Relaxed structures from a DFT study of an O vacancy near the interface of amorphous HfO2 on amorphous InGa3Zn2O8

They can include metastable forms and reference structures, such as a clean host or a free molecule. Learned potentials proposed many of the starting structures, and made any amorphous part.

A periodic cell (Ga30Hf40In10O159Zn20, charge +1, net moment 1 μB), relaxed in HSE06:
259
Lattice="11 0 0 0 11 0 0 0 25.96" pbc="T T T"
Ga 0.942 4.848 0.207
O 0.701 1.323 0.36
Ga 1.893 9.329 0.561
O 4.38 10.989 0.645
O 4.604 5.732 0.708
O 0.708 7.949 0.756
O 10.333 5.826 0.947
O 3.557 8.461 0.892
Zn 4.829 1.891 1.014
In 9.791 2.451 1.095
O 7.742 9.975 1.317
Zn 7.339 0.867 1.724
O 1.903 5.495 1.69
O 7.256 5.871 1.703
Zn 7.15 7.973 1.801
In 9.811 9.849 1.86
O 1.05 10.335 1.911
Ga 1.439 1.288 2.123
Zn 5.796 4.583 2.136
Ga 4.563 9.787 2.099
O 3.195 2.023 2.171
O 6.281 2.621 2.151
Ga 0.569 6.761 2.273
O 9.121 7.803 2.323
O 0.627 3.026 2.374
In 3.52 6.783 2.446
O 9.373 0.886 2.475
O 8.929 3.722 2.54
Ga 8.952 5.598 2.552
Zn 2.693 3.837 2.711
O 5.274 8.088 2.855
O 5.804 0.062 3.001
O 1.759 7.866 3.138
O 4.285 4.947 3.37
O 3.359 10.178 3.436
O 10.642 5.781 3.548
Zn 4.078 1.01 3.706
Zn 7.621 2.848 3.662
Ga 1.53 9.672 3.714
Ga 0.217 4.058 3.885
O 1.187 0.757 4.038
O 10.31 9.669 3.993
O 8.218 6.071 4.293
In 10.1 0.814 4.517
In 9.073 7.979 4.488
Ga 6.768 10.678 4.5
O 1.951 4.275 4.55
Ga 5.47 7.918 4.714
O 7.124 8.91 4.675
O 8.03 1.015 4.948
O 3.487 6.936 4.886
O 10.258 2.979 5.021
O 6.621 3.598 5.084
Ga 3.495 5.094 5.156
O 3.716 1.954 5.277
Ga 7.228 5.224 5.55
O 1.619 9.356 5.573
O 5.908 6.47 5.71
O 5.903 0.246 6.019
In 1.911 1.266 5.983
Ga 2.773 8.084 6.109
Zn 5.088 2.924 6.157
O 4.582 8.742 6.343
O 9.718 7.939 6.456
O 10.793 0.369 6.564
Zn 10.997 9.37 6.659
Ga 7.458 1.159 6.79
Ga 10.436 3.422 6.795
O 4.091 4.552 6.835
Ga 4.736 10.425 7.141
O 1.075 2.696 7.248
O 7.883 5.239 7.303
O 10.49 5.177 7.264
O 3.015 0.051 7.399
Zn 5.652 7.265 7.409
O 6.298 2.354 7.605
O 9.079 2.367 7.597
Ga 9.06 6.668 7.61
O 2.015 7.525 7.693
O 8.281 10.815 7.835
Ga 9.906 0.672 8.235
Zn 0.906 5.966 8.15
O 7.351 7.711 8.262
In 7.644 3.641 8.698
Ga 4.221 4.711 8.746
O 0.332 9.89 8.68
O 5.716 10.473 8.692
Zn 1.871 2.636 8.912
O 4.517 6.701 8.884
Ga 7.39 9.476 8.882
Ga 2.15 10.382 8.883
Zn 5.405 1.585 9.243
O 3.791 2.937 9.219
O 10.128 6.931 9.198
Ga 2.807 7.462 9.43
O 2.341 5.551 9.517
O 3.4 9.239 9.622
O 5.98 4.662 9.654
O 1.925 0.818 9.974
Ga 10.652 8.706 9.981
O 9.867 1.126 10.092
O 7.119 2.092 10.14
O 8.87 9.317 10.131
In 6.215 6.683 10.232
O 8.804 4.161 10.501
O 1.158 3.25 10.598
Ga 9.461 5.906 10.629
O 1.278 7.88 10.603
O 6.319 8.866 10.556
Ga 4.779 9.974 10.722
O 4.764 0.802 10.908
Ga 8.255 1.021 11.087
Zn 0.531 0.375 11.179
Ga 1.776 4.952 11.222
O 8.055 6.847 11.226
In 3.196 2.07 11.294
In 10.335 3.053 11.583
Zn 6.99 3.46 11.637
O 10.911 5.375 11.601
Ga 7.875 8.757 11.676
O 3.317 4.085 11.825
O 10.955 9.607 11.839
O 4.99 6.677 11.937
O 7.834 10.642 12.229
Ga 0.991 8.111 12.501
O 4.395 9.528 12.468
Ga 4.567 5.092 12.638
O 10.663 1.245 12.679
O 8.056 2.123 12.663
O 2.001 6.383 12.796
O 2.384 1.042 12.925
O 5.913 3.957 13.118
Zn 5.521 8.143 13.18
Zn 9.827 10.483 13.164
O 0.648 3.642 13.27
O 10.454 7.426 13.385
O 7.436 8.267 13.399
Zn 3.166 10.373 13.597
Hf 0.196 5.551 13.73
Hf 7.128 0.75 14.077
O 1.927 8.703 14.072
Hf 1.07 1.898 14.226
O 9.316 5.239 14.432
Zn 8.686 7.204 14.361
O 4.008 5.234 14.453
Hf 3.031 7.031 14.696
O 8.73 10.639 14.723
O 5.304 1.742 14.781
O 4.854 7.851 14.992
O 0.42 0.131 15.246
Hf 5.172 3.742 15.161
O 10.346 2.499 15.298
O 1.381 5.889 15.302
O 6.063 10.392 15.251
O 7.886 1.92 15.512
O 2.412 2.647 15.488
O 3.046 10.577 15.541
Hf 8.753 3.777 15.65
O 6.817 4.613 15.856
Hf 9.633 0.805 16.098
O 7.969 7.518 16.245
Hf 4.649 0.48 16.337
Hf 1.355 9.577 16.266
Hf 6.22 8.668 16.369
O 2.628 7.686 16.637
O 10.917 7.939 16.698
O 4.481 3.557 17.025
O 0.476 4.134 17.11
Hf 1.009 6.242 17.266
Hf 2.281 3.147 17.366
O 8.866 4.537 17.416
O 10.237 10.338 17.473
O 5.529 7.162 17.623
O 4.842 9.688 17.568
O 6.089 1.121 17.675
Hf 7.082 5.735 17.689
Hf 9.203 8.44 17.793
O 7.519 9.63 17.841
O 3.517 1.49 17.89
O 9.498 1.858 17.878
O 2.093 10.001 18
O 2.509 5.088 18.149
Hf 3.73 8.069 18.448
O 1.067 1.844 18.568
Hf 5.354 2.729 18.79
Hf 10.344 3.633 18.769
O 8.328 6.859 18.788
O 6.302 4.512 18.938
O 10.908 5.773 18.937
O 1.76 7.524 19.064
Hf 10.289 0.495 19.197
Hf 6.67 10.997 19.319
Hf 2.79 0.394 19.429
O 10.228 8.401 19.554
O 7.084 2.02 19.837
O 3.965 6.528 19.848
O 4.789 0.939 20.031
O 3.529 9.445 20.045
O 8.985 4.448 20.069
Hf 1.898 5.668 20.063
O 8.597 10.76 20.088
O 0.906 3.902 20.286
O 0.891 10.794 20.254
O 4.383 3.487 20.433
Hf 9.563 6.397 20.448
O 10.007 2.088 20.465
Hf 0.958 8.771 20.591
O 6.333 9.762 20.962
O 2.506 1.644 21.112
Hf 7.807 3.252 21.253
Hf 4.767 5.341 21.337
O 0.493 6.779 21.335
O 8.244 7.662 21.359
Hf 0.684 2.297 21.543
O 6.737 4.923 21.785
Hf 8.288 9.602 21.838
O 2.729 5.559 21.878
Hf 4.517 9.042 21.877
Hf 4.353 2.012 22.02
O 10.429 9.454 21.98
O 5.435 7.189 22.089
O 2.411 8.431 22.101
O 9.188 5.551 22.367
O 6.349 2.168 22.488
O 4.327 10.957 22.512
O 4.358 3.97 22.943
Hf 7.358 6.648 22.924
O 8.79 2.806 22.96
O 0.556 3.473 23.13
O 0.56 0.933 23.223
Hf 1.734 6.805 23.16
O 7.39 8.671 23.502
O 8.822 10.74 23.51
Hf 10.807 10.166 23.809
Hf 9.727 4.384 23.912
O 3.259 1.704 24.014
O 0.42 8.209 23.994
O 4.387 8.923 24.013
Hf 7.188 2.187 24.404
O 3.221 6.375 24.429
O 0.405 5.79 24.518
O 5.917 5.935 24.45
O 6.164 0.287 24.646
O 8.645 6.432 24.645
Hf 4.011 10.857 24.561
Hf 1.36 2.198 24.672
Hf 4.241 4.479 24.851
O 1.999 10.269 24.954
O 8.116 3.885 25.095
Hf 7.604 9.969 25.159
O 5.5 2.979 25.404
Hf 10.274 7.351 25.424
Hf 4.764 7.454 25.362
O 10.763 3.492 25.537
O 2.415 3.829 25.481
O 9.71 9.397 25.552
Zn 7.311 5.468 25.813
O 8.285 1.247 25.871
O 6.439 8.35 25.935

A periodic cell (Ga30Hf40In10O160Zn20), relaxed in r2SCAN:
260
Lattice="11 0 0 0 11 0 0 0 25.96" pbc="T T T"
O 6.355 8.337 0.007
Ga 0.9 4.827 0.215
O 0.668 1.316 0.378
Ga 1.851 9.328 0.561
O 4.559 5.713 0.73
O 4.317 10.975 0.672
O 0.597 8.005 0.812
O 3.5 8.437 0.911
Zn 4.799 1.875 1.002
O 10.298 5.809 0.97
In 9.764 2.428 1.1
O 7.705 9.952 1.336
Zn 7.304 0.845 1.724
O 1.866 5.49 1.698
O 7.213 5.849 1.716
Zn 7.111 7.954 1.807
In 9.802 9.814 1.838
O 1.061 10.342 1.938
Ga 1.429 1.278 2.133
Zn 5.747 4.561 2.102
Ga 4.531 9.762 2.105
O 3.185 2.013 2.189
O 6.249 2.608 2.152
Ga 0.538 6.758 2.285
O 9.072 7.778 2.332
O 0.617 3.022 2.385
O 9.363 0.853 2.482
Ga 8.924 5.589 2.54
In 3.498 6.759 2.46
O 8.919 3.704 2.568
Zn 2.668 3.826 2.717
O 5.259 8.068 2.87
O 5.787 0.05 2.998
O 1.736 7.846 3.167
O 4.269 4.907 3.386
O 3.364 10.149 3.484
Zn 7.582 2.839 3.648
O 10.614 5.785 3.576
Zn 4.069 0.992 3.723
Ga 1.522 9.653 3.74
Ga 0.195 4.057 3.893
O 10.325 9.637 3.99
O 1.193 0.747 4.067
O 8.19 6.052 4.287
In 10.101 0.791 4.516
In 9.084 7.946 4.496
Ga 6.764 10.646 4.484
O 1.927 4.268 4.57
Ga 5.462 7.884 4.729
O 7.123 8.881 4.697
O 8.027 0.987 4.937
O 3.49 6.912 4.892
O 10.265 2.959 5.038
O 6.609 3.564 5.094
Ga 3.485 5.064 5.173
O 3.692 1.964 5.277
Ga 7.227 5.192 5.548
O 1.638 9.328 5.604
O 5.906 6.435 5.729
O 5.879 0.236 5.986
In 1.913 1.236 6.032
Ga 2.78 8.039 6.145
Zn 5.067 2.909 6.169
O 4.595 8.701 6.362
O 9.753 7.904 6.462
O 10.823 0.322 6.556
Zn 0.039 9.312 6.707
Ga 7.448 1.121 6.776
Ga 10.456 3.405 6.809
O 4.083 4.535 6.849
Ga 4.757 10.389 7.143
O 1.062 2.648 7.323
O 7.942 5.204 7.273
O 10.54 5.154 7.293
O 3.044 0.019 7.415
Zn 5.671 7.229 7.43
O 6.299 2.336 7.576
O 9.083 2.321 7.551
Ga 9.114 6.634 7.631
O 2.042 7.463 7.728
O 8.309 10.752 7.768
Ga 9.919 0.633 8.194
O 7.407 7.663 8.241
Zn 0.925 5.911 8.274
In 7.694 3.617 8.664
O 0.406 9.828 8.674
O 5.781 10.439 8.652
Ga 4.204 4.684 8.781
O 4.54 6.67 8.893
Ga 7.443 9.436 8.873
Ga 2.208 10.355 8.927
Zn 1.765 2.671 9.04
Zn 5.423 1.589 9.206
O 3.756 2.906 9.191
O 10.201 6.916 9.214
Ga 2.851 7.419 9.476
O 6.012 4.641 9.59
O 2.359 5.497 9.598
O 3.472 9.202 9.62
O 1.945 0.803 9.983
O 9.898 1.004 10.012
Ga 10.721 8.704 10.03
O 7.175 2.051 10.055
O 8.943 9.325 10.133
In 6.301 6.66 10.219
O 8.864 4.179 10.432
O 6.409 8.844 10.503
O 1.341 7.87 10.628
Ga 9.54 5.891 10.68
Ga 4.873 9.942 10.715
O 4.797 0.769 10.817
O 1.086 3.182 10.758
Ga 8.313 0.955 11.007
Zn 0.474 0.454 11.126
O 8.131 6.871 11.202
In 3.252 2.033 11.293
Ga 1.793 4.849 11.377
Zn 7.174 3.483 11.496
O 3.463 4.071 11.747
O 10.978 5.409 11.69
Ga 7.949 8.804 11.699
O 5.013 6.766 11.873
O 0.059 9.615 11.883
In 10.214 3.195 12.054
O 7.677 10.68 12.168
O 8.274 2.126 12.496
Ga 4.662 5.143 12.536
Ga 1.123 8.089 12.536
O 4.561 9.509 12.464
O 10.845 1.269 12.739
O 6.185 4.187 12.883
O 2.099 6.38 12.854
O 2.628 0.987 12.974
Zn 5.673 8.12 13.216
O 1.12 3.707 13.357
O 7.584 8.26 13.41
O 10.577 7.46 13.48
Zn 10.29 10.45 13.461
O 9.534 4.391 13.726
Zn 3.431 10.332 13.685
Hf 0.236 5.556 13.882
Hf 7.264 0.781 14.017
O 2.098 8.702 14.097
Hf 1.305 1.903 14.18
O 5.514 1.944 14.407
O 4.33 5.282 14.405
Zn 8.894 7.432 14.563
Hf 3.187 6.981 14.726
O 8.82 10.645 14.7
Hf 5.753 3.936 14.919
O 4.924 8.004 14.998
O 0.484 10.975 15.129
O 6.076 10.652 15.324
O 8.103 2.101 15.363
O 10.665 2.395 15.366
O 1.693 5.712 15.358
O 2.634 2.376 15.63
O 7.261 4.961 15.648
O 3.284 10.672 15.602
Hf 9.232 3.94 15.731
O 10.131 5.868 15.671
Hf 9.698 0.838 16.096
Hf 4.627 1.132 16.112
Hf 1.57 9.568 16.192
O 7.934 7.746 16.253
Hf 6.176 8.893 16.469
O 2.694 7.726 16.621
O 5.041 3.304 16.669
O 0.008 8.116 16.688
O 0.159 4.034 17.084
Hf 0.744 6.224 17.07
Hf 1.977 3.073 17.377
O 5.486 7.183 17.52
O 10.214 10.405 17.502
O 5.973 1.103 17.634
O 8.641 4.385 17.623
Hf 7.088 5.803 17.628
Hf 9.226 8.531 17.758
O 7.583 9.758 17.837
O 9.445 1.841 17.892
O 3.503 1.809 18.024
O 5.021 9.641 18.049
O 2.175 10.084 17.96
O 2.332 4.944 18.063
Hf 3.727 8.055 18.45
O 0.987 1.763 18.577
Hf 5.364 2.806 18.728
O 8.329 6.917 18.732
Hf 10.111 3.639 18.863
O 6.119 4.691 18.911
O 10.817 5.771 18.898
O 1.704 7.541 19.035
Hf 10.151 0.449 19.241
Hf 6.476 10.916 19.254
Hf 2.739 0.448 19.398
O 10.204 8.47 19.555
O 6.992 2.071 19.787
O 3.895 6.474 19.752
Hf 1.811 5.663 19.954
O 4.707 0.902 20.057
O 3.294 9.425 20.143
O 8.443 10.781 20.131
O 8.878 4.524 20.203
O 0.799 3.899 20.286
O 0.821 10.82 20.254
O 4.374 3.458 20.423
Hf 9.52 6.477 20.448
O 9.875 2.107 20.486
Hf 1.011 8.793 20.558
O 6.211 9.726 20.982
O 2.432 1.67 21.131
Hf 7.72 3.205 21.273
Hf 4.722 5.321 21.253
O 0.445 6.796 21.297
O 8.129 7.673 21.331
Hf 0.601 2.304 21.532
O 6.681 4.896 21.822
O 2.672 5.557 21.79
Hf 8.179 9.615 21.829
Hf 4.424 9.037 21.89
Hf 4.298 1.996 21.983
O 10.334 9.459 21.971
O 5.347 7.168 22.064
O 2.331 8.421 22.192
O 9.169 5.65 22.437
O 6.3 2.131 22.507
O 4.259 10.956 22.536
O 4.289 3.96 22.915
Hf 7.287 6.643 22.922
O 8.751 2.796 22.976
O 0.51 3.478 23.129
Hf 1.659 6.755 23.116
O 0.483 0.925 23.228
O 7.291 8.66 23.514
O 8.722 10.749 23.518
Hf 10.718 10.148 23.776
Hf 9.678 4.384 23.907
O 3.21 1.708 24.044
O 0.348 8.185 23.992
O 4.337 8.916 24.035
Hf 7.155 2.172 24.416
O 3.152 6.343 24.414
O 0.35 5.776 24.541
O 5.848 5.92 24.453
Hf 3.956 10.857 24.572
O 6.11 0.283 24.691
Hf 1.307 2.175 24.666
O 8.547 6.481 24.705
Hf 4.182 4.45 24.813
O 1.953 10.265 24.957
O 8.059 3.895 25.096
Hf 7.534 9.934 25.164
O 5.461 2.971 25.41
Hf 10.216 7.339 25.423
Hf 4.691 7.43 25.353
O 10.71 3.48 25.537
O 2.365 3.812 25.492
O 9.639 9.395 25.545
Zn 7.234 5.465 25.819
O 8.249 1.251 25.901
